Relaxed structures from a DFT study of Mo on W's site beside an adatom of H in free-standing monolayer 2H-WS2

They can include metastable forms and reference structures, such as a clean host or a free molecule. Learned potentials proposed many of the starting structures, and made any amorphous part.

A slab (HMoS72W35, charge -1), relaxed in r2SCAN+rVV10:
109
Lattice="19.0199 0 0 -9.5099 16.4717 0 0 0 19" pbc="T T F"
S -0.001 1.868 7.338
S -7.892 15.535 7.339
S 3.176 1.832 7.367
S 6.349 1.83 7.383
S 9.518 1.829 7.4
S 12.69 1.825 7.414
S 15.852 1.799 7.432
S -1.592 4.574 7.395
S 1.587 4.59 7.374
S 4.76 4.582 7.383
S 7.931 4.578 7.396
S 11.101 4.574 7.407
S 14.269 4.562 7.414
S -3.173 7.319 7.403
S -0.003 7.325 7.392
S 3.171 7.327 7.392
S 6.344 7.327 7.4
S 9.512 7.326 7.407
S 12.68 7.32 7.409
S -4.757 10.063 7.403
S -1.586 10.065 7.398
S 1.586 10.069 7.4
S 4.757 10.071 7.406
S 7.926 10.076 7.415
S 11.087 10.075 7.415
S -6.344 12.805 7.396
S -3.167 12.805 7.392
S 0.004 12.81 7.4
S 3.176 12.814 7.413
S 6.348 12.826 7.441
S 9.485 12.826 7.433
S -4.741 15.549 7.375
S 7.892 15.536 7.431
S -1.578 15.553 7.392
S 1.591 15.554 7.405
S 4.772 15.554 7.441
Mo 0.03 0.017 8.834
W 6.341 -0.002 8.946
W 1.58 2.75 8.921
W 4.757 2.745 8.937
W 0.002 5.492 8.948
W 3.17 5.491 8.946
W -4.752 13.726 8.948
W -6.337 16.464 8.921
W -1.564 2.736 8.951
W 7.926 2.744 8.954
W 11.098 2.743 8.969
W 14.269 2.735 8.982
W -3.166 5.49 8.966
W 6.34 5.491 8.955
W 9.512 5.491 8.965
W 12.683 5.488 8.971
W -4.753 8.236 8.968
W -1.585 8.235 8.961
W 1.584 8.235 8.957
W 4.752 8.235 8.962
W 7.925 8.238 8.969
W 11.096 8.238 8.971
W -6.337 10.983 8.967
W -3.17 10.98 8.961
W -0.002 10.979 8.962
W 3.167 10.979 8.97
W 6.335 10.975 8.978
W 9.504 10.988 8.983
W -7.922 13.747 8.952
W -1.586 13.724 8.957
W 1.582 13.723 8.97
W 4.745 13.719 8.996
W 7.903 13.752 9.04
W 6.352 16.438 9.04
W -0.001 16.468 8.961
W 3.163 16.469 8.977
S 0.011 1.789 10.478
S 3.162 1.825 10.482
S 6.333 1.829 10.508
S 9.505 1.828 10.523
S 12.676 1.828 10.54
S 15.87 1.845 10.546
S -1.571 4.567 10.514
S 1.585 4.564 10.503
S 4.751 4.568 10.508
S 7.921 4.572 10.519
S 11.095 4.574 10.53
S 14.272 4.576 10.533
S -3.165 7.321 10.529
S 0.002 7.315 10.518
S 3.166 7.312 10.517
S 6.336 7.315 10.523
S 9.51 7.319 10.53
S 12.682 7.321 10.531
S -4.751 10.069 10.529
S -1.586 10.064 10.524
S 1.579 10.059 10.525
S 4.746 10.055 10.534
S 7.922 10.062 10.541
S 11.099 10.07 10.534
S -6.339 12.826 10.515
S -3.173 12.814 10.518
S -0.008 12.808 10.525
S 3.152 12.8 10.543
S 9.534 12.819 10.547
S -7.955 15.586 10.478
S -4.764 15.561 10.504
S -1.593 15.556 10.517
S 1.571 15.553 10.533
S 6.316 12.787 10.562
S 4.723 15.547 10.562
S 7.773 15.468 10.782
H 6.799 14.905 11.662

A slab (HMoS72W35, charge -1), relaxed in r2SCAN+rVV10:
109
Lattice="19.0199 0 0 -9.5099 16.4717 0 0 0 19" pbc="T T F"
S 3.17 1.856 7.328
S -4.729 15.544 7.328
S 0 1.801 7.421
S 6.35 1.834 7.354
S 9.521 1.83 7.373
S 12.691 1.827 7.392
S 15.864 1.82 7.409
S -1.58 4.561 7.405
S 1.578 4.572 7.382
S 4.757 4.586 7.362
S 7.932 4.582 7.372
S 11.103 4.578 7.387
S 14.272 4.571 7.398
S -3.17 7.319 7.399
S -0.003 7.319 7.391
S 3.167 7.324 7.38
S 6.342 7.327 7.381
S 9.515 7.328 7.391
S 12.682 7.325 7.398
S -4.764 10.074 7.404
S -1.589 10.063 7.392
S 1.584 10.064 7.388
S 4.756 10.068 7.391
S 7.927 10.073 7.398
S 11.094 10.077 7.406
S -6.367 12.824 7.422
S -3.178 12.807 7.384
S 0.001 12.806 7.381
S 3.172 12.809 7.392
S 6.344 12.812 7.407
S 9.52 12.833 7.441
S -7.961 15.536 7.414
S -1.574 15.551 7.364
S 1.591 15.553 7.383
S 4.759 15.551 7.399
S 7.943 15.552 7.44
W 3.187 0.005 8.826
W 1.606 2.735 8.936
W 4.756 2.746 8.908
W 7.929 2.746 8.926
W 11.098 2.744 8.945
W 3.172 5.489 8.935
W 6.34 5.489 8.934
W 9.512 5.491 8.944
W 1.585 8.234 8.949
W 4.753 8.233 8.946
W -0.001 10.98 8.95
W -4.755 13.749 8.939
W -1.585 13.727 8.937
W 1.581 13.724 8.947
W -3.167 16.47 8.911
W -0.001 16.47 8.936
W -1.576 2.735 8.975
W 14.271 2.741 8.961
W -3.166 5.488 8.962
W 0.005 5.49 8.955
W 12.683 5.49 8.956
W -4.754 8.238 8.961
W -1.584 8.236 8.957
W 7.922 8.235 8.952
W 11.095 8.238 8.96
W -3.169 10.984 8.955
W 3.167 10.978 8.952
W 6.336 10.977 8.963
W 9.504 10.976 8.97
W 12.674 10.986 8.974
W 4.749 13.721 8.963
W 7.91 13.721 8.992
W -7.939 13.765 9.038
Mo 9.527 16.432 9.041
W 3.167 16.467 8.954
W 6.332 16.462 8.971
S 3.181 1.78 10.465
S 6.336 1.828 10.472
S 9.504 1.829 10.498
S 12.676 1.828 10.514
S 15.85 1.825 10.532
S 0.024 1.85 10.538
S -1.576 4.577 10.523
S 1.6 4.565 10.501
S 4.755 4.56 10.49
S 7.922 4.569 10.497
S 11.092 4.572 10.51
S 14.266 4.573 10.521
S -3.167 7.321 10.522
S 0.005 7.321 10.518
S 3.171 7.312 10.506
S 6.336 7.31 10.506
S 9.507 7.315 10.513
S 12.681 7.319 10.521
S -4.75 10.069 10.524
S -1.583 10.069 10.518
S 1.582 10.063 10.513
S 4.747 10.056 10.516
S 7.916 10.054 10.526
S 11.092 10.062 10.532
S -6.313 12.817 10.539
S -3.173 12.828 10.503
S -0.007 12.814 10.507
S 3.158 12.806 10.517
S 6.318 12.796 10.538
S -4.792 15.589 10.469
S -1.597 15.562 10.493
S 1.574 15.555 10.508
S 4.738 15.55 10.528
S 9.487 12.789 10.555
S 7.889 15.543 10.558
S -8.078 15.463 10.783
H 9.965 14.905 11.672

A slab (HMoS72W35, charge -1), relaxed in HSE06:
109
Lattice="18.9535 0 0 -9.4768 16.4142 0 0 0 19" pbc="T T F"
S 3.158 1.858 7.332
S -4.706 15.487 7.332
S 0.001 1.787 7.435
S 6.33 1.829 7.362
S 9.489 1.824 7.381
S 12.647 1.822 7.398
S 15.81 1.815 7.415
S -1.574 4.545 7.412
S 1.574 4.557 7.389
S 4.742 4.572 7.369
S 7.905 4.567 7.38
S 11.065 4.563 7.393
S 14.223 4.556 7.405
S -3.159 7.294 7.405
S -0.003 7.293 7.398
S 3.157 7.299 7.386
S 6.321 7.301 7.388
S 9.483 7.303 7.397
S 12.639 7.3 7.404
S -4.748 10.04 7.411
S -1.583 10.029 7.398
S 1.578 10.03 7.393
S 4.74 10.033 7.396
S 7.9 10.038 7.404
S 11.057 10.043 7.413
S -6.347 12.783 7.431
S -3.165 12.763 7.39
S 0.002 12.762 7.388
S 3.161 12.765 7.396
S 6.323 12.769 7.411
S 9.489 12.79 7.448
S -7.94 15.482 7.425
S -1.567 15.498 7.371
S 1.586 15.5 7.389
S 4.744 15.498 7.404
S 7.918 15.5 7.449
W 3.179 0.007 8.818
W 6.322 -0.001 8.913
W 9.477 -0.001 8.939
W 1.6 2.728 8.938
W 4.74 2.738 8.911
W 7.903 2.737 8.929
W 11.06 2.735 8.947
W 3.162 5.471 8.937
W 6.319 5.471 8.937
W 9.48 5.473 8.947
W 4.737 8.205 8.947
W -4.736 13.701 8.941
W -1.579 13.68 8.939
W 1.577 13.677 8.948
W -1.57 2.725 8.978
W 14.222 2.732 8.963
W -3.154 5.469 8.963
W 0.006 5.471 8.957
W 12.64 5.471 8.957
W -4.737 8.21 8.963
W -1.578 8.207 8.959
W 1.58 8.206 8.95
W 7.896 8.207 8.954
W 11.058 8.211 8.962
W -6.323 10.949 8.976
W -3.158 10.947 8.957
W -0.001 10.942 8.951
W 3.156 10.94 8.952
W 6.314 10.939 8.962
W 9.472 10.938 8.972
W -7.914 13.716 9.044
W 4.733 13.674 8.963
W 7.881 13.674 8.992
W 3.157 16.411 8.955
W 6.311 16.406 8.973
Mo 9.488 16.373 9.047
S 0.027 1.842 10.533
S 3.17 1.769 10.459
S 6.314 1.822 10.471
S 9.472 1.823 10.496
S 12.633 1.822 10.511
S 15.795 1.82 10.53
S 1.596 4.549 10.499
S 4.739 4.545 10.488
S -1.57 4.561 10.521
S 7.895 4.554 10.495
S 11.055 4.557 10.507
S 14.217 4.558 10.518
S -3.155 7.296 10.518
S 0.006 7.295 10.514
S 3.161 7.288 10.503
S 6.314 7.286 10.503
S 9.474 7.291 10.511
S 12.637 7.294 10.518
S -4.733 10.035 10.521
S -1.577 10.035 10.514
S 1.577 10.029 10.509
S 4.731 10.022 10.511
S 7.888 10.02 10.522
S 11.054 10.028 10.53
S -6.288 12.775 10.537
S -3.161 12.785 10.501
S -0.006 12.77 10.504
S 3.148 12.762 10.512
S 6.295 12.753 10.533
S -4.779 15.538 10.462
S -1.591 15.508 10.491
S 1.57 15.502 10.505
S 4.722 15.496 10.523
S 9.452 12.744 10.551
S 7.86 15.49 10.551
S -8.07 15.403 10.797
H 9.904 14.86 11.668

A slab (HMoS72W35, charge -2, net moment 1 μB), relaxed in r2SCAN+rVV10:
109
Lattice="19.0199 0 0 -9.5099 16.4717 0 0 0 19" pbc="T T F"
S -0.001 1.865 7.335
S -7.895 15.538 7.334
S 3.174 1.831 7.365
S 6.348 1.83 7.38
S 9.518 1.83 7.398
S 12.69 1.824 7.413
S 15.853 1.797 7.432
S -1.593 4.571 7.395
S 1.586 4.588 7.372
S 4.76 4.581 7.38
S 7.93 4.578 7.393
S 11.102 4.574 7.405
S 14.269 4.562 7.411
S -3.172 7.318 7.402
S -0.003 7.324 7.39
S 3.171 7.325 7.39
S 6.345 7.327 7.398
S 9.513 7.326 7.405
S 12.679 7.319 7.407
S -4.758 10.064 7.401
S -1.587 10.064 7.396
S 1.588 10.069 7.399
S 4.757 10.072 7.403
S 7.926 10.076 7.412
S 11.086 10.075 7.41
S -6.346 12.805 7.394
S -3.167 12.805 7.389
S 0.004 12.811 7.399
S 3.177 12.814 7.412
S 6.35 12.827 7.44
S 9.483 12.829 7.432
S 7.893 15.537 7.423
S -4.742 15.55 7.372
S -1.579 15.554 7.39
S 1.592 15.554 7.403
S 4.774 15.556 7.44
Mo 0.026 0.014 8.832
W 6.338 0 8.941
W -1.561 2.733 8.947
W 1.578 2.749 8.916
W 4.756 2.745 8.932
W 7.925 2.745 8.949
W 0.003 5.49 8.944
W 3.169 5.487 8.941
W 6.34 5.489 8.949
W -4.753 13.728 8.943
W -7.923 13.752 8.947
W -6.339 16.463 8.916
W 11.099 2.743 8.964
W 14.269 2.737 8.979
W -3.169 5.488 8.962
W 9.51 5.49 8.96
W 12.686 5.488 8.966
W -4.754 8.236 8.964
W -1.585 8.235 8.956
W 1.583 8.233 8.952
W 4.753 8.237 8.956
W 7.925 8.239 8.964
W 11.097 8.241 8.966
W -6.341 10.982 8.962
W -3.17 10.98 8.956
W -0.003 10.978 8.957
W 3.169 10.979 8.965
W 6.335 10.975 8.972
W 9.506 10.987 8.978
W -1.588 13.724 8.952
W 1.584 13.725 8.965
W 4.746 13.72 8.992
W 7.902 13.761 9.035
W 6.359 16.433 9.036
W 0 16.468 8.956
W 3.163 16.469 8.973
S 0.011 1.788 10.475
S 3.161 1.824 10.474
S 6.333 1.829 10.501
S 9.504 1.83 10.515
S 12.676 1.828 10.534
S 15.871 1.843 10.539
S -1.572 4.565 10.507
S 1.585 4.562 10.497
S 4.751 4.568 10.501
S 7.92 4.572 10.512
S 11.096 4.575 10.522
S 14.271 4.575 10.528
S -3.164 7.32 10.521
S 0.001 7.314 10.511
S 3.166 7.311 10.509
S 6.337 7.315 10.514
S 9.51 7.32 10.522
S 12.681 7.321 10.524
S -4.752 10.07 10.521
S -1.587 10.064 10.517
S 1.58 10.058 10.517
S 4.747 10.055 10.527
S 7.922 10.063 10.533
S 11.099 10.07 10.528
S -6.342 12.826 10.507
S -3.174 12.815 10.511
S -0.008 12.81 10.517
S 3.152 12.8 10.537
S 9.532 12.822 10.539
S -7.955 15.586 10.475
S -4.766 15.562 10.497
S -1.595 15.557 10.509
S 1.572 15.553 10.527
S 6.319 12.787 10.555
S 4.724 15.549 10.555
S 7.778 15.471 10.779
H 6.803 14.906 11.666

A slab (HMoS72W35, charge -2, net moment 1 μB), relaxed in r2SCAN+rVV10:
109
Lattice="19.0199 0 0 -9.5099 16.4717 0 0 0 19" pbc="T T F"
S 3.169 1.851 7.327
S -4.727 15.545 7.324
S -0.002 1.802 7.419
S 6.349 1.833 7.355
S 9.519 1.83 7.372
S 12.688 1.829 7.391
S 15.863 1.821 7.404
S -1.58 4.563 7.4
S 1.579 4.569 7.382
S 4.757 4.584 7.361
S 7.93 4.581 7.372
S 11.103 4.577 7.385
S 14.273 4.573 7.396
S -3.17 7.319 7.397
S -0.003 7.318 7.389
S 3.166 7.323 7.38
S 6.342 7.324 7.38
S 9.514 7.328 7.39
S 12.682 7.325 7.395
S -4.763 10.076 7.4
S -1.589 10.064 7.39
S 1.584 10.064 7.385
S 4.757 10.069 7.39
S 7.928 10.073 7.394
S 11.095 10.077 7.403
S -6.368 12.826 7.42
S -3.177 12.806 7.38
S 0.001 12.807 7.38
S 3.172 12.809 7.389
S 6.346 12.812 7.405
S 9.523 12.834 7.436
S -7.956 15.537 7.403
S -1.574 15.551 7.363
S 1.591 15.553 7.382
S 4.76 15.552 7.394
S 7.941 15.553 7.435
W -6.321 16.469 8.824
W 9.507 0 8.933
W 1.605 2.731 8.933
W 4.752 2.746 8.907
W 7.93 2.745 8.924
W 11.094 2.745 8.941
W 3.176 5.486 8.932
W 6.338 5.487 8.932
W 9.512 5.489 8.941
W 1.581 8.235 8.945
W 4.755 8.231 8.942
W 7.92 8.237 8.948
W 0 10.979 8.945
W 3.166 10.978 8.947
W -1.589 13.727 8.933
W 1.583 13.723 8.943
W -4.751 13.753 8.933
W -3.168 16.468 8.909
W 3.171 16.466 8.949
W -1.583 2.739 8.969
W 14.273 2.741 8.956
W -3.163 5.487 8.956
W 0.004 5.49 8.951
W 12.682 5.49 8.951
W -4.755 8.241 8.956
W -1.582 8.236 8.952
W 11.097 8.24 8.955
W -6.344 10.986 8.968
W -3.17 10.985 8.95
W 6.34 10.976 8.957
W 9.505 10.978 8.964
W 4.749 13.724 8.958
W 7.914 13.722 8.986
W -7.942 13.774 9.031
Mo -9.485 16.428 9.032
W 6.331 16.465 8.964
S 0.021 1.848 10.529
S 3.178 1.774 10.46
S 6.335 1.826 10.468
S 9.504 1.829 10.494
S 12.674 1.829 10.506
S 15.85 1.825 10.524
S -1.577 4.577 10.518
S 1.6 4.562 10.495
S 4.754 4.559 10.488
S 7.921 4.569 10.492
S 11.093 4.572 10.504
S 14.267 4.575 10.513
S -3.167 7.321 10.513
S 0.005 7.32 10.512
S 3.169 7.312 10.499
S 6.336 7.309 10.501
S 9.507 7.317 10.505
S 12.68 7.32 10.513
S -4.75 10.071 10.516
S -1.584 10.07 10.51
S 1.583 10.063 10.507
S 4.749 10.057 10.508
S 7.917 10.055 10.52
S 11.093 10.064 10.524
S -6.316 12.82 10.529
S -3.174 12.828 10.497
S -0.007 12.815 10.5
S 3.159 12.806 10.509
S 6.32 12.797 10.528
S 9.491 12.793 10.548
S 7.891 15.545 10.548
S -4.79 15.587 10.466
S -1.597 15.561 10.488
S 1.576 15.556 10.501
S 4.74 15.551 10.521
S -8.077 15.466 10.778
H 9.958 14.916 11.676

A slab (HMoS72W35, charge +1), relaxed in HSE06:
109
Lattice="18.9535 0 0 -9.4768 16.4142 0 0 0 19" pbc="T T F"
S -0.001 1.823 7.33
S 3.148 1.817 7.324
S 6.308 1.82 7.314
S 9.467 1.82 7.313
S 12.626 1.82 7.321
S 15.783 1.824 7.323
S -1.588 4.553 7.321
S 1.573 4.557 7.317
S 4.73 4.553 7.314
S 7.888 4.554 7.312
S 11.046 4.554 7.313
S 14.204 4.555 7.316
S -3.168 7.289 7.312
S -0.009 7.29 7.312
S 3.151 7.289 7.313
S 6.31 7.288 7.313
S 9.467 7.289 7.313
S 12.626 7.289 7.312
S -4.748 10.025 7.312
S -1.588 10.025 7.311
S 1.571 10.025 7.312
S 4.729 10.021 7.316
S 7.889 10.024 7.321
S 11.047 10.023 7.316
S -6.327 12.762 7.321
S -3.167 12.761 7.312
S -0.009 12.762 7.312
S 3.15 12.761 7.319
S 6.304 12.75 7.321
S 9.471 12.756 7.323
S -7.898 15.502 7.33
S -4.743 15.497 7.317
S -1.588 15.498 7.313
S 1.567 15.498 7.316
S 4.718 15.498 7.321
S 7.888 15.497 7.38
Mo 0.034 0.019 8.9
W 15.74 0.017 8.889
W 1.571 2.741 8.883
W 4.732 2.731 8.875
W 7.888 2.731 8.872
W 11.044 2.733 8.874
W 14.204 2.738 8.881
W 17.371 2.731 8.883
W -0.007 5.47 8.875
W 3.154 5.468 8.873
W 6.309 5.465 8.872
W 9.467 5.465 8.871
W 12.624 5.467 8.872
W 15.783 5.468 8.874
W -1.588 8.202 8.87
W 1.571 8.202 8.871
W 4.73 8.198 8.872
W 7.889 8.197 8.874
W 11.047 8.199 8.872
W 14.206 8.202 8.871
W -3.168 10.937 8.87
W -0.009 10.937 8.87
W 3.149 10.934 8.874
W 6.303 10.928 8.881
W 9.474 10.931 8.881
W 12.628 10.934 8.874
W 7.885 13.622 8.889
W -4.742 13.673 8.875
W -1.588 13.673 8.871
W 1.567 13.674 8.874
W 4.727 13.672 8.882
W 11.051 13.677 8.883
W -6.317 16.403 8.883
W -3.164 16.411 8.873
W -0.012 16.411 8.873
W 3.14 16.408 8.881
S 7.889 15.497 10.337
S 0.003 1.847 10.447
S 3.157 1.822 10.437
S 6.312 1.82 10.433
S 9.465 1.82 10.432
S 12.618 1.824 10.436
S 15.778 1.841 10.446
S -1.588 4.564 10.434
S 1.575 4.568 10.436
S 4.732 4.556 10.432
S 7.888 4.554 10.43
S 11.044 4.556 10.432
S 14.202 4.564 10.435
S -3.168 7.293 10.43
S -0.009 7.294 10.431
S 3.15 7.291 10.431
S 6.309 7.286 10.432
S 9.468 7.286 10.432
S 12.627 7.29 10.43
S -4.744 10.024 10.431
S -1.588 10.026 10.428
S 1.568 10.024 10.43
S 4.722 10.016 10.435
S 7.889 10.015 10.436
S 11.054 10.016 10.435
S 6.29 12.739 10.447
S 9.483 12.743 10.446
S -6.318 12.757 10.434
S -3.164 12.759 10.431
S -0.011 12.759 10.43
S 3.142 12.757 10.433
S -7.876 15.493 10.447
S -4.733 15.494 10.436
S -1.588 15.496 10.431
S 1.559 15.496 10.435
S 4.701 15.492 10.447
H 7.859 15.48 11.689

A slab (HMoS72W35, net moment 1 μB), relaxed in HSE06:
109
Lattice="18.9535 0 0 -9.4768 16.4142 0 0 0 19" pbc="T T F"
S 3.159 1.823 7.371
S 6.322 1.823 7.378
S 9.481 1.824 7.391
S 12.64 1.822 7.406
S 15.792 1.805 7.427
S -0.006 1.853 7.361
S -1.588 4.557 7.398
S 1.578 4.572 7.376
S 4.74 4.563 7.378
S 7.901 4.561 7.388
S 11.058 4.559 7.399
S 14.214 4.552 7.407
S -3.164 7.293 7.398
S -0.005 7.297 7.388
S 3.158 7.3 7.384
S 6.321 7.299 7.391
S 9.477 7.297 7.399
S 12.633 7.294 7.402
S -4.743 10.028 7.398
S -1.583 10.029 7.392
S 1.579 10.032 7.39
S 4.739 10.033 7.396
S 7.899 10.035 7.406
S 11.05 10.033 7.407
S -6.324 12.76 7.398
S -3.159 12.761 7.388
S 0.001 12.765 7.39
S 3.162 12.768 7.4
S 6.324 12.773 7.423
S 9.459 12.773 7.427
S -7.874 15.482 7.361
S -4.728 15.494 7.376
S -1.576 15.499 7.384
S 1.582 15.501 7.396
S 4.747 15.504 7.423
S 7.886 15.495 7.455
Mo 0.048 0.028 8.883
W 6.319 -0.001 8.938
W 9.473 -0.001 8.948
W 1.577 2.744 8.926
W 4.738 2.735 8.931
W 7.896 2.735 8.943
W 0.001 5.473 8.944
W 3.159 5.473 8.937
W 6.317 5.47 8.943
W 1.578 8.206 8.945
W 4.736 8.204 8.948
W -0.002 10.941 8.949
W -4.736 13.678 8.945
W -1.581 13.677 8.945
W -6.311 16.407 8.926
W 12.626 0 8.964
W -1.578 2.733 8.96
W 11.054 2.735 8.957
W 14.213 2.733 8.972
W -3.16 5.472 8.959
W 9.475 5.47 8.953
W 12.634 5.47 8.96
W -4.739 8.206 8.958
W -1.581 8.206 8.951
W 7.896 8.205 8.957
W 11.055 8.206 8.96
W -6.317 10.941 8.959
W -3.16 10.941 8.951
W 3.155 10.94 8.954
W 6.313 10.934 8.964
W 9.474 10.942 8.972
W -7.899 13.68 8.96
W 1.576 13.676 8.954
W 4.729 13.673 8.973
W 7.884 13.672 9.009
W 6.306 16.405 9.009
S 0.014 1.816 10.484
S 3.156 1.822 10.481
S 6.312 1.823 10.495
S 9.468 1.822 10.507
S 12.625 1.825 10.524
S 15.799 1.841 10.536
S -1.572 4.563 10.511
S 1.583 4.558 10.495
S 4.735 4.554 10.495
S 7.892 4.556 10.504
S 11.051 4.559 10.515
S 14.214 4.564 10.521
S -3.157 7.297 10.515
S 0.001 7.294 10.505
S 3.156 7.29 10.502
S 6.313 7.288 10.507
S 9.474 7.29 10.515
S 12.635 7.295 10.517
S -4.735 10.031 10.515
S -1.58 10.03 10.508
S 1.574 10.026 10.507
S 4.728 10.019 10.513
S 7.893 10.021 10.524
S 11.06 10.027 10.521
S 6.294 12.738 10.534
S -6.311 12.77 10.511
S -3.159 12.768 10.505
S -0.007 12.764 10.507
S 3.144 12.757 10.52
S 9.494 12.761 10.536
S -7.897 15.518 10.484
S -4.738 15.506 10.495
S -1.585 15.502 10.502
S 1.564 15.499 10.513
S 4.702 15.496 10.534
S 7.792 15.441 10.693
H 6.919 14.936 11.639

A slab (HMoS72W35, net moment 1 μB), relaxed in HSE06:
109
Lattice="18.9535 0 0 -9.4768 16.4142 0 0 0 19" pbc="T T F"
S 6.318 1.822 7.344
S 9.47 1.826 7.344
S -1.584 4.561 7.348
S 1.578 4.553 7.346
S 4.737 4.556 7.345
S 7.894 4.562 7.343
S 11.049 4.565 7.345
S 14.203 4.571 7.348
S -3.159 7.294 7.344
S 0.001 7.291 7.344
S 3.16 7.293 7.343
S 6.318 7.297 7.343
S 9.474 7.3 7.345
S 12.632 7.301 7.345
S -4.731 10.026 7.343
S -1.574 10.026 7.342
S 1.583 10.028 7.341
S 4.741 10.032 7.345
S 11.058 10.034 7.347
S -3.147 12.759 7.342
S 0.004 12.762 7.341
S 3.161 12.767 7.348
S 6.32 12.771 7.347
S -7.825 15.477 7.322
S -4.712 15.493 7.347
S -1.573 15.498 7.342
S 1.57 15.502 7.343
S 4.707 15.502 7.33
S -0.013 1.819 7.37
S 3.159 1.814 7.355
S 12.618 1.827 7.35
S 15.766 1.854 7.35
S 7.9 10.039 7.352
S -6.3 12.756 7.351
S 9.487 12.773 7.354
S 7.909 15.549 7.438
W 9.473 -0.001 8.902
W 15.677 0.052 8.915
W 1.578 2.737 8.908
W 4.741 2.732 8.904
W 7.893 2.738 8.902
W 11.043 2.742 8.904
W 14.192 2.753 8.911
W 17.333 2.751 8.914
W -3.161 5.478 8.906
W 0 5.47 8.904
W 3.159 5.47 8.902
W 6.316 5.473 8.901
W 9.471 5.476 8.902
W 12.625 5.481 8.904
W -4.736 8.207 8.903
W -1.578 8.205 8.901
W 1.581 8.206 8.901
W 4.739 8.207 8.902
W 7.896 8.209 8.904
W 11.054 8.211 8.904
W -6.307 10.933 8.905
W -3.151 10.937 8.901
W 0.005 10.939 8.9
W 3.159 10.939 8.902
W 6.314 10.946 8.908
W 9.486 10.947 8.91
W 7.898 13.644 8.912
W -7.869 13.678 8.913
W -4.716 13.67 8.906
W -1.572 13.673 8.901
W 1.576 13.678 8.902
W 4.736 13.685 8.907
Mo -9.306 16.384 8.922
W -6.286 16.39 8.913
W -3.143 16.411 8.903
W 3.141 16.408 8.908
S 7.894 15.553 10.336
S 0.001 1.831 10.456
S 3.165 1.82 10.462
S 6.32 1.823 10.462
S 9.468 1.825 10.461
S 12.611 1.829 10.465
S 15.76 1.867 10.478
S -1.582 4.571 10.468
S 1.582 4.56 10.462
S 4.738 4.559 10.459
S 7.893 4.562 10.46
S 11.047 4.566 10.462
S 14.201 4.578 10.465
S -3.158 7.298 10.463
S 0.003 7.295 10.46
S 3.159 7.294 10.459
S 6.316 7.296 10.46
S 9.474 7.298 10.461
S 12.633 7.302 10.462
S -4.728 10.026 10.463
S -1.573 10.027 10.459
S 1.581 10.028 10.46
S 4.735 10.028 10.462
S 7.898 10.031 10.463
S 11.063 10.029 10.465
S -6.292 12.751 10.464
S -3.143 12.757 10.463
S 0.004 12.76 10.46
S 3.155 12.763 10.458
S 6.309 12.763 10.47
S 9.493 12.764 10.471
S -7.805 15.464 10.514
S -4.702 15.491 10.467
S -1.571 15.496 10.462
S 1.564 15.499 10.463
S 4.693 15.495 10.489
H 7.783 15.452 11.678

A slab (HMoS72W35, charge -1), relaxed in HSE06:
109
Lattice="18.9535 0 0 -9.4768 16.4142 0 0 0 19" pbc="T T F"
S -0.001 1.871 7.34
S -7.857 15.477 7.34
S 3.168 1.829 7.37
S 6.33 1.826 7.388
S 9.489 1.825 7.406
S 12.649 1.821 7.423
S 15.798 1.792 7.444
S 14.222 4.548 7.422
S -1.584 4.56 7.402
S 1.583 4.578 7.379
S 4.746 4.569 7.388
S 7.907 4.565 7.402
S 11.065 4.56 7.414
S -3.16 7.295 7.41
S -0.001 7.302 7.398
S 3.163 7.304 7.397
S 6.325 7.305 7.406
S 9.482 7.302 7.414
S 12.638 7.296 7.416
S -4.739 10.03 7.41
S -1.578 10.031 7.404
S 1.583 10.036 7.405
S 4.743 10.039 7.413
S 7.902 10.043 7.423
S 11.05 10.042 7.422
S -6.319 12.761 7.402
S -3.153 12.762 7.398
S 0.007 12.767 7.406
S 3.168 12.771 7.42
S 9.451 12.785 7.444
S -4.72 15.496 7.379
S -1.569 15.501 7.397
S 1.589 15.502 7.413
S 7.868 15.485 7.444
S 6.33 12.784 7.451
S 4.76 15.503 7.451
Mo 0.041 0.023 8.822
W 6.322 0 8.946
W 1.578 2.743 8.918
W 4.743 2.738 8.936
W 0.005 5.475 8.949
W 3.162 5.474 8.946
W -4.732 13.68 8.949
W -6.312 16.409 8.918
W 9.478 -0.001 8.962
W 12.631 0 8.981
W -1.558 2.731 8.954
W 7.901 2.737 8.955
W 11.062 2.736 8.972
W 14.222 2.729 8.987
W -3.152 5.473 8.969
W 6.321 5.474 8.955
W 9.481 5.474 8.967
W 12.641 5.471 8.974
W -4.734 8.209 8.971
W -1.577 8.209 8.962
W 1.581 8.208 8.958
W 4.738 8.208 8.962
W 7.9 8.211 8.972
W 11.059 8.212 8.974
W -6.313 10.947 8.97
W -3.156 10.944 8.962
W 0.001 10.943 8.963
W 3.158 10.943 8.971
W 6.316 10.938 8.981
W 9.474 10.951 8.987
W -7.891 13.699 8.954
W -1.578 13.679 8.958
W 1.579 13.677 8.971
W 4.73 13.673 8.999
W 7.877 13.704 9.047
W 6.33 16.384 9.047
S 0.016 1.777 10.467
S 3.153 1.82 10.475
S 6.312 1.825 10.503
S 9.473 1.824 10.52
S 12.633 1.825 10.54
S 15.819 1.844 10.546
S 1.583 4.548 10.498
S -1.562 4.554 10.512
S 4.737 4.554 10.502
S 7.896 4.558 10.516
S 11.058 4.561 10.528
S 14.224 4.563 10.533
S -3.151 7.297 10.526
S 0.005 7.291 10.515
S 3.158 7.289 10.513
S 6.316 7.291 10.52
S 9.479 7.295 10.528
S 12.64 7.298 10.53
S -4.732 10.036 10.526
S -1.578 10.032 10.521
S 1.576 10.026 10.521
S 4.731 10.021 10.53
S 7.897 10.028 10.54
S 11.064 10.036 10.533
S -6.313 12.784 10.512
S -3.16 12.772 10.515
S -0.006 12.766 10.521
S 3.142 12.757 10.541
S 9.506 12.777 10.546
S -7.93 15.539 10.467
S -4.746 15.51 10.498
S -1.585 15.504 10.513
S 1.567 15.5 10.53
S 6.295 12.74 10.56
S 4.704 15.495 10.56
S 7.74 15.411 10.798
H 6.774 14.854 11.66
